Relaxed point defects in Y2Ge5 (Pmmn)

Each is one defect in a periodic cell, named by the atoms that it adds and removes. Nearby atoms may have rearranged, and its site needn't be the most stable one. Unless it was free, the lattice is the bulk crystal's, which may come from another functional.

Sn in place of one Y atom (Ge60SnY23), relaxed in r2SCAN:
84
Lattice="3.8967 -8.0215 0 7.7935 8.0215 0 15.5869 20.0538 18.8324" pbc="T T T"
Ge 4.853 -0.977 0.103
Ge 8.824 -0.994 0.116
Ge 4.81 3.01 0.118
Ge 8.795 2.998 0.1
Sn 8.744 9.019 1.607
Y 4.862 -2.973 2.384
Y 4.842 1.007 2.402
Y 8.811 1.003 2.399
Y 4.876 5.016 2.39
Y 8.785 4.989 2.384
Ge 6.829 -1.002 3.333
Ge 6.821 3.01 3.335
Ge 10.796 2.969 3.396
Ge 6.888 7.056 3.407
Ge 10.65 7.066 3.398
Ge 10.655 10.991 3.402
Ge 8.78 -1.007 4.931
Ge 8.783 2.998 4.915
Ge 12.662 7.025 4.916
Ge 12.662 11.035 4.931
Ge 12.671 3.022 5.026
Ge 8.772 7.004 5.03
Y 10.715 1 5.945
Y 6.829 5.001 5.943
Y 14.611 5.023 5.948
Y 10.728 9.026 5.942
Y 14.617 9.023 5.914
Y 10.723 5.012 5.957
Ge 10.734 3.008 8.191
Ge 8.773 5.029 8.233
Ge 12.668 5.009 8.235
Ge 10.71 7.021 8.192
Ge 14.623 7.03 8.186
Ge 8.771 9.027 8.229
Ge 12.679 9.038 8.222
Ge 16.555 9.027 8.223
Ge 10.714 11.033 8.19
Ge 14.62 11.02 8.185
Ge 12.668 13.042 8.218
Ge 14.626 15.032 8.188
Ge 14.613 7.015 10.646
Ge 10.716 11.023 10.65
Ge 14.621 11.036 10.645
Ge 18.51 11.022 10.65
Ge 14.613 15.037 10.648
Ge 12.668 5.02 10.692
Ge 12.66 9.023 10.683
Ge 16.567 9.027 10.683
Ge 12.668 13.039 10.679
Ge 16.554 13.035 10.69
Ge 18.52 15.047 10.65
Ge 16.56 17.053 10.689
Y 12.667 11.038 12.93
Y 16.564 11.035 12.936
Y 12.664 15.044 12.935
Y 16.562 15.04 12.932
Y 20.462 15.043 12.94
Y 16.56 19.056 12.941
Ge 14.62 9.038 13.908
Ge 14.614 13.038 13.9
Ge 18.513 13.039 13.922
Ge 14.608 17.04 13.906
Ge 18.512 17.05 13.894
Ge 18.51 21.06 13.92
Ge 16.563 9.025 15.503
Ge 16.548 13.035 15.494
Ge 20.459 13.037 15.513
Ge 16.557 17.037 15.477
Ge 20.465 17.059 15.48
Ge 20.474 21.058 15.493
Y 18.503 11.013 16.424
Y 18.499 15.055 16.43
Y 22.418 15.058 16.421
Y 18.522 19.041 16.43
Y 22.403 19.05 16.508
Y 22.411 23.064 16.51
Ge 18.791 21.061 18.585
Ge 26.019 21.059 18.581
Ge 20.481 15.269 18.705
Ge 16.552 18.819 18.704
Ge 18.508 17.044 18.78
Ge 22.433 16.971 18.809
Ge 22.409 21.048 18.822
Ge 22.384 25.134 18.812

Sn in place of one Ge atom (Ge59SnY24), relaxed in r2SCAN:
84
Lattice="3.8967 -8.0215 0 7.7935 8.0215 0 15.5869 20.0538 18.8324" pbc="T T T"
Sn 4.877 -5.009 0.076
Ge 0.969 -1 0.086
Ge 4.89 -0.997 0.088
Ge 8.772 -1.001 0.087
Ge 4.877 3.019 0.078
Ge 8.777 3.006 0.077
Y 4.88 -2.952 2.417
Y 4.879 1.01 2.374
Y 8.77 1.008 2.374
Y 4.874 5.014 2.375
Y 8.764 5.013 2.373
Y 8.764 8.975 2.418
Ge 6.822 3.01 3.34
Ge 10.731 3.013 3.316
Ge 10.705 11.03 3.315
Ge 6.831 -0.987 3.351
Ge 6.812 7.008 3.352
Ge 10.718 7.021 3.356
Ge 8.769 -1 4.942
Ge 8.775 3.011 4.917
Ge 12.666 3.01 4.915
Ge 8.766 7.015 4.939
Ge 12.669 7.027 4.938
Ge 12.661 11.031 4.917
Y 10.717 1.005 5.909
Y 6.819 5.006 5.912
Y 10.719 5.011 5.911
Y 14.614 5.012 5.909
Y 10.716 9.028 5.911
Y 14.615 9.032 5.911
Ge 10.723 3.01 8.17
Ge 8.77 5.022 8.203
Ge 12.665 5.019 8.203
Ge 10.721 7.02 8.17
Ge 14.621 7.021 8.17
Ge 8.768 9.031 8.203
Ge 12.666 9.034 8.203
Ge 16.562 9.029 8.203
Ge 10.721 11.031 8.171
Ge 14.618 11.03 8.173
Ge 12.665 13.045 8.204
Ge 14.617 15.04 8.17
Ge 14.616 7.015 10.631
Ge 10.721 11.026 10.632
Ge 14.618 11.028 10.633
Ge 18.515 11.021 10.63
Ge 14.617 15.036 10.631
Ge 18.516 15.036 10.632
Ge 12.666 5.018 10.664
Ge 12.664 9.024 10.664
Ge 16.565 9.026 10.664
Ge 12.665 13.036 10.665
Ge 16.559 13.038 10.664
Ge 16.558 17.049 10.664
Y 12.668 11.032 12.923
Y 16.565 11.032 12.922
Y 12.668 15.043 12.924
Y 16.566 15.043 12.924
Y 20.462 15.043 12.927
Y 16.566 19.054 12.923
Ge 14.614 9.027 13.915
Ge 14.617 13.035 13.896
Ge 18.517 13.034 13.914
Ge 14.616 17.048 13.896
Ge 18.518 17.046 13.914
Ge 18.51 21.058 13.913
Ge 16.575 9.034 15.489
Ge 16.555 13.027 15.489
Ge 20.461 13.048 15.513
Ge 20.462 17.035 15.514
Ge 16.554 17.057 15.487
Ge 20.472 21.048 15.488
Y 18.463 15.04 16.424
Y 22.459 15.04 16.424
Y 18.514 11.032 16.464
Y 22.409 19.048 16.463
Y 18.513 19.051 16.451
Y 22.41 23.062 16.467
Ge 18.438 17.099 18.742
Ge 22.488 17.071 18.744
Ge 18.578 21.002 18.744
Ge 26.225 21.034 18.746
Ge 22.412 21.04 18.755
Ge 22.398 25.082 18.754
